Relaxed structures: Si0.09375Ge0.90625/Hg0.3125Zn0.6875S0.6875Se0.3125 on Ge(110)

Each layer is strained to the substrate's lattice, and an alloy is one quasirandom cell.

Bulk Hg0.3125Zn0.6875S0.6875Se0.3125, strained in its (110) plane (5 Hg, 11 S, 5 Se and 11 Zn atoms), relaxed in r2SCAN+rVV10:
32
Lattice="7.9903 0 0 0 11.3 0 0 0 7.8952" pbc="T T T"
Hg 0.066 0.043 0.939
S 5.977 4.307 0.874
S 2.149 9.92 0.862
Zn 3.913 0.13 0.95
S 2.033 4.198 1.008
Zn 0.028 5.491 0.973
Zn 3.98 5.544 1.038
Se 5.853 9.943 1.115
Hg 5.897 2.78 2.928
S 3.807 1.344 2.965
S 0.133 1.569 2.964
Zn 2.025 2.874 2.961
S 4.088 6.899 2.953
Se 7.877 6.957 2.956
Zn 5.877 8.413 3.033
Hg 2.045 8.458 2.954
S 5.833 9.944 4.812
S 2.045 4.191 4.911
Zn 0.124 5.54 4.941
Zn 3.917 5.595 4.875
Hg 7.971 0.006 4.967
Zn 3.964 0.072 4.961
Se 5.989 4.318 5.054
S 2.125 9.928 5.054
S 4.001 1.476 6.902
S 0.023 1.699 6.897
Zn 2.064 2.888 6.907
Se 3.85 6.913 6.914
Se 0.187 6.98 6.916
Hg 5.993 8.41 6.864
Zn 2.071 8.542 6.908
Zn 5.96 2.827 6.97

A superlattice of the two layers (58 Ge, 10 Hg, 22 S, 10 Se, 6 Si and 22 Zn atoms), relaxed in r2SCAN:
128
Lattice="7.9903 0 0 0 11.3 0 0 0 31.6816" pbc="T T T"
Ge 2.015 4.247 0.94
Ge 1.941 10.024 0.911
Ge 3.947 0.138 1.035
Ge 6.001 4.278 0.95
Ge 0.028 5.666 1.044
Si 0.061 0.22 1.077
Ge 3.993 5.666 1.086
Ge 6.054 10.2 1.113
Ge 0.023 7.26 2.929
Ge 3.996 7.284 2.934
Si 0.024 1.619 2.982
Ge 3.997 1.654 2.97
Ge 1.972 3.017 3.037
Ge 6.043 3.011 3.02
Ge 2.001 8.706 2.967
Ge 6.013 8.684 3.022
Ge 0.017 0.213 4.935
Ge 4.003 0.193 4.945
Ge 0.014 5.856 4.949
Ge 4.006 5.856 4.943
Ge 2.004 4.431 5.026
Ge 6.01 4.441 4.99
Ge 2.004 10.084 4.977
Ge 6.011 10.092 5.015
Ge 0.039 1.628 6.948
Ge 3.976 1.643 6.933
Ge 0.012 7.27 6.943
Ge 4.009 7.276 6.944
Si 2.004 3.03 6.979
Ge 6.005 3.026 6.972
Ge 2.003 8.687 6.976
Ge 6.013 8.687 7.003
Si 0.015 0.24 8.914
Ge 4 0.212 8.925
Ge 2.007 4.411 8.95
Ge 0.017 5.845 8.927
Ge 4.001 5.843 8.925
Ge 6.006 4.439 8.957
Ge 1.972 10.134 8.952
Ge 6.038 10.141 8.968
Si 0.01 1.592 10.836
Ge 4.005 1.612 10.925
Ge 6.035 2.992 10.928
Ge 0.015 7.267 10.916
Ge 3.999 7.298 10.886
Ge 1.998 8.7 10.935
Ge 1.974 2.987 10.957
Ge 6.012 8.701 10.958
Ge 0.016 0.237 12.807
Ge 3.999 0.235 12.942
Ge 5.994 4.481 12.877
Ge 0.021 5.869 12.916
Ge 3.988 5.87 12.853
Ge 2.01 10.113 12.938
Ge 2.011 4.435 12.958
Ge 6.002 10.116 12.974
Ge 0.041 1.727 14.732
Ge 5.933 2.973 14.793
Ge 2.025 8.543 14.834
Ge 5.986 8.506 14.846
Si 2.056 3.006 14.907
Ge 3.992 7.1 14.949
Ge 3.955 1.53 15.021
Ge 0.025 7.14 14.994
Hg 0 0.067 16.563
S 5.993 4.208 16.761
Zn 0.011 5.537 16.784
Zn 4.014 5.586 16.824
S 2.092 9.767 16.806
S 2.021 4.113 16.868
Zn 3.918 11.266 16.871
Se 5.877 9.713 16.988
S 0.152 1.325 18.84
Hg 5.944 2.543 18.773
S 3.82 1.149 18.912
Zn 2.02 2.648 18.854
S 4.07 6.684 18.897
Se 7.863 6.75 18.92
Hg 2.031 8.242 18.856
Zn 5.856 8.182 18.926
S 5.826 9.759 20.663
S 2.023 3.976 20.794
Zn 3.907 5.363 20.798
Se 5.971 4.077 20.922
Zn 0.093 5.309 20.87
S 2.123 9.723 20.95
Hg 7.976 11.116 20.868
Zn 3.954 11.177 20.891
Hg 5.986 8.204 22.688
S 3.979 1.268 22.815
S 0.001 1.467 22.829
Zn 5.945 2.603 22.847
Zn 2.028 2.664 22.788
Se 3.84 6.707 22.816
Se 0.174 6.771 22.818
Zn 2.056 8.338 22.796
S 5.971 4.098 24.634
S 2.122 9.714 24.644
Zn 3.904 11.2 24.738
S 2.016 3.982 24.775
Zn 0.023 5.281 24.76
Zn 3.971 5.32 24.819
Hg 0.033 11.141 24.806
Se 5.837 9.709 24.859
S 3.802 1.15 26.725
Hg 5.895 2.586 26.677
Zn 2.019 2.663 26.721
Se 7.866 6.73 26.742
Hg 2.047 8.217 26.703
S 0.123 1.361 26.835
S 4.078 6.646 26.752
Zn 5.854 8.167 26.767
S 5.804 9.717 28.505
S 2.026 3.976 28.668
Zn 0.093 5.307 28.722
Zn 3.918 5.367 28.706
Zn 3.964 11.136 28.673
S 2.132 9.706 28.782
Hg 7.953 11.006 28.77
Se 5.984 4.059 28.852
S 4.004 1.282 30.628
Se 0.108 6.897 30.598
Se 3.919 6.892 30.641
Zn 2.068 2.764 30.712
Zn 2.02 8.469 30.755
S 0.019 1.368 30.86
Zn 5.958 2.671 30.853
Hg 6.008 8.634 30.88
